Relaxed surfaces of Mg2Pd2In (P4/mbm)

Miller indices refer to the conventional cell with roughly a = 7.3 Å, c = 3.3 Å. A slab's termination, or an adsorbate's site, needn't be the most stable one. Unless it was free, the lattice is the bulk crystal's, which may come from another functional.

A (201) slab (6 In, 12 Mg and 12 Pd atoms), relaxed in r2SCAN:
30
Lattice="7.2369 0 0 0 9.9577 0 0 0 20.7526" pbc="T T F"
Mg 4.571 4.04 7.446
Mg 6.284 9.018 7.446
Pd 6.051 1.805 7.551
Pd 4.805 6.783 7.551
In 3.594 0.861 7.775
In 0.024 5.84 7.775
Mg 1.196 2.935 8.374
Mg 2.423 7.914 8.374
Pd 1.073 0.277 8.641
Pd 2.545 5.256 8.641
Pd 6.192 3.933 9.596
Pd 4.663 8.912 9.596
Mg 6.181 1.205 10.008
Mg 4.674 6.184 10.008
In 3.618 3.243 10.376
In 0 8.222 10.376
Mg 2.563 0.302 10.745
Mg 1.056 5.281 10.745
Pd 1.045 2.552 11.156
Pd 2.574 7.531 11.156
Pd 4.692 1.23 12.111
Pd 6.164 6.209 12.111
Mg 6.041 3.551 12.379
Mg 4.814 8.53 12.379
In 7.213 0.646 12.977
In 3.643 5.625 12.977
Pd 1.186 4.681 13.202
Pd 2.432 9.66 13.202
Mg 2.665 2.446 13.306
Mg 0.953 7.425 13.306

A (201) slab with C added as an adsorbate (1 C, 6 In, 12 Mg and 12 Pd atoms), relaxed in r2SCAN with the first 16 atoms held:
31
Lattice="7.2369 0 0 0 9.9577 0 0 0 20.7526" pbc="T T F"
Mg 4.571 4.04 6.196
Mg 6.284 9.018 6.196
Pd 6.051 1.805 6.301
Pd 4.805 6.783 6.301
In 3.594 0.861 6.525
In 0.024 5.84 6.525
Mg 1.196 2.935 7.124
Mg 2.423 7.914 7.124
Pd 1.073 0.277 7.391
Pd 2.545 5.256 7.391
Pd 6.192 3.933 8.346
Pd 4.663 8.912 8.346
Mg 6.181 1.205 8.758
Mg 4.674 6.184 8.758
In 3.618 3.243 9.126
In 0 8.222 9.126
Mg 2.58 0.312 9.466
Mg 1.083 5.254 9.537
Pd 2.57 7.509 9.875
Pd 1.067 2.528 9.985
Pd 6.186 6.245 10.846
Pd 4.673 1.291 10.854
Mg 6.006 3.617 11.137
Mg 4.943 8.59 11.264
In 7.179 0.756 11.785
C 2.968 7.888 11.916
Pd 1.14 4.669 12.015
In 3.666 5.727 12.014
Pd 2.407 9.787 11.966
Mg 2.742 2.592 12.111
Mg 0.865 7.397 12.189

A (201) slab with C added as an adsorbate (1 C, 6 In, 12 Mg and 12 Pd atoms), relaxed in r2SCAN with the first 16 atoms held:
31
Lattice="7.2369 0 0 0 9.9577 0 0 0 20.7526" pbc="T T F"
Mg 4.571 4.04 6.196
Mg 6.284 9.018 6.196
Pd 6.051 1.805 6.301
Pd 4.805 6.783 6.301
In 3.594 0.861 6.525
In 0.024 5.84 6.525
Mg 1.196 2.935 7.124
Mg 2.423 7.914 7.124
Pd 1.073 0.277 7.391
Pd 2.545 5.256 7.391
Pd 6.192 3.933 8.346
Pd 4.663 8.912 8.346
Mg 6.181 1.205 8.758
Mg 4.674 6.184 8.758
In 3.618 3.243 9.126
In 0 8.222 9.126
Mg 2.62 0.237 9.499
Mg 1.078 5.21 9.494
Pd 1.034 2.44 9.831
Pd 2.567 7.451 9.99
Pd 6.254 6.297 10.826
Pd 4.683 1.298 11.06
Mg 6.267 3.604 11.217
Mg 4.781 8.507 11.155
C 4.156 3.223 11.472
In 7.187 0.536 11.692
In 3.786 5.444 11.711
Pd 1.187 4.963 12.014
Pd 2.457 9.747 11.978
Mg 0.969 7.584 12.144
Mg 2.288 2.501 12.212

A (201) slab with CH3 added as an adsorbate (1 C, 3 H, 6 In, 12 Mg and 12 Pd atoms), relaxed in r2SCAN with the first 16 atoms held:
34
Lattice="7.2369 0 0 0 9.9577 0 0 0 20.7526" pbc="T T F"
Mg 4.571 4.04 6.196
Mg 6.284 9.018 6.196
Pd 6.051 1.805 6.301
Pd 4.805 6.783 6.301
In 3.594 0.861 6.525
In 0.024 5.84 6.525
Mg 1.196 2.935 7.124
Mg 2.423 7.914 7.124
Pd 1.073 0.277 7.391
Pd 2.545 5.256 7.391
Pd 6.192 3.933 8.346
Pd 4.663 8.912 8.346
Mg 6.181 1.205 8.758
Mg 4.674 6.184 8.758
In 3.618 3.243 9.126
In 0 8.222 9.126
Mg 2.531 0.274 9.523
Mg 1.059 5.279 9.491
Pd 1.06 2.536 9.928
Pd 2.567 7.556 9.959
Pd 4.664 1.201 10.8
Pd 6.157 6.165 10.851
Mg 6.051 3.506 11.122
Mg 4.812 8.491 11.136
In 7.203 0.549 11.59
In 3.643 5.603 11.745
Pd 1.195 4.661 11.939
Mg 0.923 7.414 12.047
Mg 2.659 2.407 12.107
Pd 2.468 9.652 12.074
C 2.752 0.914 13.883
H 3.761 1.275 14.104
H 2.027 1.657 14.247
H 2.591 0.037 14.513
